Relaxed surfaces of Ti4Ge3Si (P21/m)

Miller indices refer to the conventional cell with roughly a = 5.1 Å, b = 3.7 Å, c = 13.4 Å, beta = 90.1°. A slab's termination, or an adsorbate's site, needn't be the most stable one. Unless it was free, the lattice is the bulk crystal's, which may come from another functional.

A (014) slab (24 Ge, 8 Si and 32 Ti atoms), relaxed in r2SCAN:
64
Lattice="5.0782 0 0 -0.0517 19.9042 0 0 0 22.9021" pbc="T T F"
Ge 4.275 0.621 7.215
Ge 3.327 5.56 7.196
Ge 4.267 10.578 7.223
Si 3.31 15.536 7.273
Ti 4.482 3.148 7.692
Ti 3.191 8.104 7.683
Ti 4.41 13.107 7.718
Ti 3.17 18.041 7.692
Ge 0.734 8.68 7.754
Ge 1.809 13.681 7.807
Ge 0.711 18.652 7.77
Si 1.851 3.731 7.897
Ti 1.857 1.138 8.119
Ti 0.673 6.055 8.079
Ti 1.862 11.072 8.082
Ti 0.627 16.051 8.072
Ti 4.453 0.446 9.918
Ge 3.231 2.794 9.885
Ti 3.243 5.401 9.889
Ge 4.381 7.799 9.893
Ti 4.368 10.413 9.937
Si 3.182 12.747 9.87
Ti 3.225 15.319 9.891
Ge 4.327 17.741 9.912
Ti 0.647 3.347 10.384
Ti 1.905 8.355 10.382
Ti 0.578 13.319 10.371
Ti 1.844 18.34 10.433
Si 1.75 0.988 10.641
Ge 0.862 5.941 10.625
Ge 1.706 10.939 10.633
Ge 0.841 15.903 10.621
Ge 3.372 0.071 12.27
Ge 4.216 5.069 12.277
Si 3.328 10.022 12.262
Ge 4.185 15.011 12.281
Ti 3.173 2.655 12.521
Ti 4.431 7.663 12.518
Ti 3.183 12.574 12.469
Ti 4.448 17.595 12.531
Ti 0.71 0.596 12.965
Ge 0.697 3.211 13.01
Ti 1.835 5.609 13.013
Ge 1.847 8.216 13.017
Ti 0.625 10.564 12.984
Ge 0.699 13.173 12.991
Ti 1.802 15.596 13.011
Si 1.844 18.167 13.032
Ti 4.406 4.955 14.824
Ti 3.221 9.872 14.783
Ti 4.4 14.863 14.83
Ti 3.165 19.842 14.82
Si 3.227 7.279 15.005
Ge 4.344 2.33 15.148
Ge 4.316 12.262 15.132
Ge 3.218 17.233 15.095
Ti 1.887 2.906 15.22
Ti 0.596 7.862 15.21
Ti 1.856 12.873 15.21
Ti 0.616 17.807 15.184
Si 1.717 15.378 15.629
Ge 0.811 0.432 15.679
Ge 1.751 5.45 15.706
Ge 0.803 10.389 15.687

A (014) slab with F added as an adsorbate (1 F, 48 Ge, 16 Si and 64 Ti atoms), relaxed in r2SCAN with the first 64 atoms held:
129
Lattice="10.1565 0 0 -0.0517 19.9042 0 0 0 22.9021" pbc="T T F"
Ge 3.327 5.56 5.946
Ge 8.405 5.56 5.946
Ge 4.275 0.621 5.965
Ge 9.353 0.621 5.965
Ge 4.267 10.578 5.973
Ge 9.346 10.578 5.973
Si 3.31 15.536 6.023
Si 8.388 15.536 6.023
Ti 4.482 3.148 6.442
Ti 9.561 3.148 6.442
Ti 3.191 8.104 6.433
Ti 8.269 8.104 6.433
Ti 3.17 18.041 6.442
Ti 8.249 18.041 6.442
Ge 0.734 8.68 6.504
Ge 5.812 8.68 6.504
Ti 4.41 13.107 6.468
Ti 9.488 13.107 6.468
Ge 0.711 18.652 6.52
Ge 5.789 18.652 6.52
Si 1.851 3.731 6.647
Si 6.93 3.731 6.647
Ge 1.809 13.681 6.557
Ge 6.887 13.681 6.557
Ti 0.673 6.055 6.829
Ti 5.751 6.055 6.829
Ti 1.862 11.072 6.832
Ti 6.94 11.072 6.832
Ti 0.627 16.051 6.822
Ti 5.705 16.051 6.822
Ti 1.857 1.138 6.869
Ti 6.936 1.138 6.869
Ge 3.231 2.794 8.635
Ge 8.31 2.794 8.635
Ti 3.243 5.401 8.639
Ti 8.321 5.401 8.639
Ge 4.381 7.799 8.643
Ge 9.459 7.799 8.643
Si 3.182 12.747 8.62
Si 8.261 12.747 8.62
Ti 3.225 15.319 8.641
Ti 8.303 15.319 8.641
Ti 4.453 0.446 8.668
Ti 9.531 0.446 8.668
Ti 4.368 10.413 8.687
Ti 9.446 10.413 8.687
Ge 4.327 17.741 8.662
Ge 9.405 17.741 8.662
Ti 0.647 3.347 9.134
Ti 5.725 3.347 9.134
Ti 1.905 8.355 9.132
Ti 6.983 8.355 9.132
Ti 0.578 13.319 9.121
Ti 5.656 13.319 9.121
Ti 1.844 18.34 9.183
Ti 6.922 18.34 9.183
Si 1.75 0.988 9.391
Si 6.828 0.988 9.391
Ge 0.862 5.941 9.375
Ge 5.94 5.941 9.375
Ge 1.706 10.939 9.383
Ge 6.784 10.939 9.383
Ge 0.841 15.903 9.371
Ge 5.919 15.903 9.371
Ge 3.366 0.071 11.019
Ge 8.451 0.066 11.018
Ge 9.318 5.05 11.034
Ge 4.217 5.072 11.032
Si 3.329 10.025 11.008
Si 8.408 10.019 11.009
Ge 4.185 15.012 11.03
Ge 9.261 15.007 11.03
Ti 3.185 2.652 11.233
Ti 3.182 12.575 11.216
Ti 8.26 12.571 11.218
Ti 8.277 2.65 11.291
Ti 4.434 7.672 11.261
Ti 9.51 7.659 11.262
Ti 4.441 17.598 11.279
Ti 9.519 17.588 11.275
Ti 0.712 0.606 11.708
Ti 5.781 0.603 11.714
Ti 0.623 10.568 11.731
Ti 5.704 10.564 11.732
Ge 0.699 13.174 11.741
Ge 5.778 13.173 11.74
Ge 5.791 3.218 11.759
Ti 1.842 5.619 11.761
Ti 6.928 5.608 11.763
Ge 1.846 8.225 11.759
Ge 6.927 8.216 11.765
Ti 1.802 15.593 11.761
Ti 6.879 15.596 11.761
Si 1.837 18.163 11.776
Si 6.913 18.168 11.78
Ge 0.749 3.212 11.861
Ti 3.22 9.884 13.527
Ti 8.301 9.878 13.529
Ti 4.422 4.985 13.573
Ti 9.482 4.969 13.589
Ti 4.401 14.864 13.578
Ti 9.476 14.866 13.581
Ti 3.147 19.826 13.564
Ti 8.234 19.844 13.565
Si 3.23 7.297 13.741
Ge 4.34 2.327 13.821
Si 8.307 7.286 13.756
Ge 3.214 17.227 13.845
Ge 8.285 17.235 13.84
Ge 9.425 2.332 13.908
Ge 4.319 12.265 13.878
Ge 9.396 12.265 13.88
Ti 0.608 17.778 13.921
Ti 5.686 17.812 13.934
Ti 6.969 2.911 13.977
Ti 0.597 7.874 13.953
Ti 5.677 7.871 13.959
Ti 1.859 12.873 13.96
Ti 6.936 12.876 13.96
Ge 0.765 0.369 14.396
Ge 5.874 0.437 14.425
Ti 1.889 2.883 14.387
Ge 1.745 5.513 14.447
Ge 0.803 10.397 14.438
Ge 5.882 10.394 14.436
Si 1.718 15.37 14.382
Si 6.793 15.378 14.379
Ge 6.836 5.459 14.462
F 2.016 2.836 16.16

A (014) slab with F added as an adsorbate (1 F, 48 Ge, 16 Si and 64 Ti atoms), relaxed in r2SCAN with the first 64 atoms held:
129
Lattice="10.1565 0 0 -0.0517 19.9042 0 0 0 22.9021" pbc="T T F"
Ge 3.327 5.56 5.946
Ge 8.405 5.56 5.946
Ge 4.275 0.621 5.965
Ge 9.353 0.621 5.965
Ge 4.267 10.578 5.973
Ge 9.346 10.578 5.973
Si 3.31 15.536 6.023
Si 8.388 15.536 6.023
Ti 4.482 3.148 6.442
Ti 9.561 3.148 6.442
Ti 3.191 8.104 6.433
Ti 8.269 8.104 6.433
Ti 3.17 18.041 6.442
Ti 8.249 18.041 6.442
Ge 0.734 8.68 6.504
Ge 5.812 8.68 6.504
Ti 4.41 13.107 6.468
Ti 9.488 13.107 6.468
Ge 0.711 18.652 6.52
Ge 5.789 18.652 6.52
Si 1.851 3.731 6.647
Si 6.93 3.731 6.647
Ge 1.809 13.681 6.557
Ge 6.887 13.681 6.557
Ti 0.673 6.055 6.829
Ti 5.751 6.055 6.829
Ti 1.862 11.072 6.832
Ti 6.94 11.072 6.832
Ti 0.627 16.051 6.822
Ti 5.705 16.051 6.822
Ti 1.857 1.138 6.869
Ti 6.936 1.138 6.869
Ge 3.231 2.794 8.635
Ge 8.31 2.794 8.635
Ti 3.243 5.401 8.639
Ti 8.321 5.401 8.639
Ge 4.381 7.799 8.643
Ge 9.459 7.799 8.643
Si 3.182 12.747 8.62
Si 8.261 12.747 8.62
Ti 3.225 15.319 8.641
Ti 8.303 15.319 8.641
Ti 4.453 0.446 8.668
Ti 9.531 0.446 8.668
Ti 4.368 10.413 8.687
Ti 9.446 10.413 8.687
Ge 4.327 17.741 8.662
Ge 9.405 17.741 8.662
Ti 0.647 3.347 9.134
Ti 5.725 3.347 9.134
Ti 1.905 8.355 9.132
Ti 6.983 8.355 9.132
Ti 0.578 13.319 9.121
Ti 5.656 13.319 9.121
Ti 1.844 18.34 9.183
Ti 6.922 18.34 9.183
Si 1.75 0.988 9.391
Si 6.828 0.988 9.391
Ge 0.862 5.941 9.375
Ge 5.94 5.941 9.375
Ge 1.706 10.939 9.383
Ge 6.784 10.939 9.383
Ge 0.841 15.903 9.371
Ge 5.919 15.903 9.371
Ge 3.373 0.067 11.018
Ge 8.451 0.07 11.017
Ge 4.214 5.069 11.019
Ge 9.282 5.058 11.022
Si 8.391 10.006 10.997
Ge 4.196 15.004 11.035
Ge 9.274 15.011 11.032
Si 3.313 10.023 11.061
Ti 3.204 12.562 11.232
Ti 8.285 12.575 11.202
Ti 3.163 2.651 11.272
Ti 8.238 2.651 11.271
Ti 9.477 7.647 11.272
Ti 4.427 7.683 11.27
Ti 4.455 17.594 11.28
Ti 9.533 17.595 11.278
Ti 0.708 0.589 11.714
Ti 5.788 0.593 11.714
Ti 1.81 5.589 11.741
Ge 1.813 8.213 11.733
Ti 0.613 10.564 11.721
Ti 5.708 10.563 11.737
Ge 0.725 13.171 11.742
Ge 5.8 13.173 11.726
Ge 0.681 3.199 11.763
Ge 5.764 3.204 11.758
Ti 6.901 5.604 11.766
Ge 6.905 8.215 11.82
Ti 1.812 15.596 11.76
Ti 6.892 15.602 11.759
Si 1.849 18.165 11.781
Si 6.927 18.171 11.779
Ti 8.4 9.84 13.513
Ti 4.389 4.914 13.562
Ti 9.439 4.947 13.571
Si 3.122 7.132 13.564
Ti 4.431 14.857 13.583
Ti 9.505 14.873 13.58
Ti 3.159 19.835 13.571
Ti 8.24 19.844 13.568
Ti 3.284 9.763 13.66
Si 8.287 7.274 13.779
Ge 3.234 17.227 13.844
Ge 8.315 17.248 13.837
Ge 4.332 2.314 13.901
Ge 9.407 2.326 13.898
Ti 0.588 7.834 13.946
Ge 4.358 12.251 13.941
Ge 9.445 12.257 13.859
Ti 6.996 12.966 13.929
Ti 0.634 17.801 13.937
Ti 5.706 17.822 13.933
Ti 1.878 2.881 13.97
Ti 6.949 2.922 13.972
Ti 1.897 12.862 13.966
Ti 5.575 7.962 14.084
Ge 6.134 10.582 14.333
Ge 0.801 0.423 14.429
Ge 5.891 0.438 14.433
Ge 0.857 10.369 14.435
Si 1.741 15.37 14.381
Si 6.813 15.425 14.388
Ge 1.698 5.407 14.461
Ge 6.789 5.476 14.463
F 4.244 8.839 15.292

A (014) slab (48 Ge, 16 Si and 64 Ti atoms), relaxed in r2SCAN with the first 64 atoms held:
128
Lattice="10.1565 0 0 -0.0517 19.9042 0 0 0 22.9021" pbc="T T F"
Ge 3.327 5.56 5.946
Ge 8.405 5.56 5.946
Ge 4.275 0.621 5.965
Ge 9.353 0.621 5.965
Ge 4.267 10.578 5.973
Ge 9.346 10.578 5.973
Si 3.31 15.536 6.023
Si 8.388 15.536 6.023
Ti 4.482 3.148 6.442
Ti 9.561 3.148 6.442
Ti 3.191 8.104 6.433
Ti 8.269 8.104 6.433
Ti 3.17 18.041 6.442
Ti 8.249 18.041 6.442
Ge 0.734 8.68 6.504
Ge 5.812 8.68 6.504
Ti 4.41 13.107 6.468
Ti 9.488 13.107 6.468
Ge 0.711 18.652 6.52
Ge 5.789 18.652 6.52
Si 1.851 3.731 6.647
Si 6.93 3.731 6.647
Ge 1.809 13.681 6.557
Ge 6.887 13.681 6.557
Ti 0.673 6.055 6.829
Ti 5.751 6.055 6.829
Ti 1.862 11.072 6.832
Ti 6.94 11.072 6.832
Ti 0.627 16.051 6.822
Ti 5.705 16.051 6.822
Ti 1.857 1.138 6.869
Ti 6.936 1.138 6.869
Ge 3.231 2.794 8.635
Ge 8.31 2.794 8.635
Ti 3.243 5.401 8.639
Ti 8.321 5.401 8.639
Ge 4.381 7.799 8.643
Ge 9.459 7.799 8.643
Si 3.182 12.747 8.62
Si 8.261 12.747 8.62
Ti 3.225 15.319 8.641
Ti 8.303 15.319 8.641
Ti 4.453 0.446 8.668
Ti 9.531 0.446 8.668
Ti 4.368 10.413 8.687
Ti 9.446 10.413 8.687
Ge 4.327 17.741 8.662
Ge 9.405 17.741 8.662
Ti 0.647 3.347 9.134
Ti 5.725 3.347 9.134
Ti 1.905 8.355 9.132
Ti 6.983 8.355 9.132
Ti 0.578 13.319 9.121
Ti 5.656 13.319 9.121
Ti 1.844 18.34 9.183
Ti 6.922 18.34 9.183
Si 1.75 0.988 9.391
Si 6.828 0.988 9.391
Ge 0.862 5.941 9.375
Ge 5.94 5.941 9.375
Ge 1.706 10.939 9.383
Ge 6.784 10.939 9.383
Ge 0.841 15.903 9.371
Ge 5.919 15.903 9.371
Ge 3.373 0.069 11.019
Ge 8.451 0.069 11.019
Ge 4.217 5.067 11.026
Ge 9.294 5.067 11.027
Si 3.328 10.019 11.01
Si 8.406 10.019 11.01
Ge 4.185 15.009 11.031
Ge 9.264 15.009 11.031
Ti 3.183 12.571 11.218
Ti 8.261 12.571 11.218
Ti 3.174 2.652 11.269
Ti 8.252 2.653 11.271
Ti 4.431 7.662 11.267
Ti 9.508 7.661 11.268
Ti 4.449 17.594 11.28
Ti 9.528 17.594 11.28
Ti 0.711 0.595 11.714
Ti 5.788 0.594 11.715
Ti 0.624 10.561 11.733
Ti 5.702 10.561 11.733
Ge 0.7 13.171 11.742
Ge 5.779 13.171 11.741
Ge 0.699 3.209 11.762
Ge 5.776 3.209 11.761
Ti 1.837 5.607 11.765
Ti 6.914 5.607 11.764
Ge 1.846 8.214 11.767
Ge 6.924 8.214 11.767
Ti 1.803 15.593 11.764
Ti 6.881 15.594 11.763
Si 1.845 18.166 11.782
Si 6.923 18.166 11.782
Ti 3.222 9.868 13.532
Ti 8.299 9.868 13.532
Ti 4.405 4.952 13.573
Ti 9.485 4.953 13.574
Ti 4.404 14.859 13.581
Ti 9.48 14.86 13.581
Ti 3.165 19.837 13.571
Ti 8.241 19.839 13.569
Si 3.227 7.277 13.758
Si 8.305 7.277 13.752
Ge 3.219 17.228 13.842
Ge 8.297 17.23 13.844
Ge 4.342 2.325 13.894
Ge 9.422 2.327 13.898
Ge 4.316 12.257 13.877
Ge 9.394 12.258 13.879
Ti 0.617 17.804 13.934
Ti 5.696 17.803 13.935
Ti 1.886 2.906 13.974
Ti 6.964 2.904 13.973
Ti 0.596 7.86 13.962
Ti 5.673 7.861 13.961
Ti 1.857 12.872 13.963
Ti 6.935 12.871 13.963
Ge 0.81 0.428 14.426
Ge 5.888 0.428 14.429
Ge 0.804 10.387 14.438
Ge 5.882 10.386 14.438
Si 1.717 15.375 14.384
Si 6.798 15.374 14.382
Ge 1.752 5.449 14.457
Ge 6.83 5.448 14.457
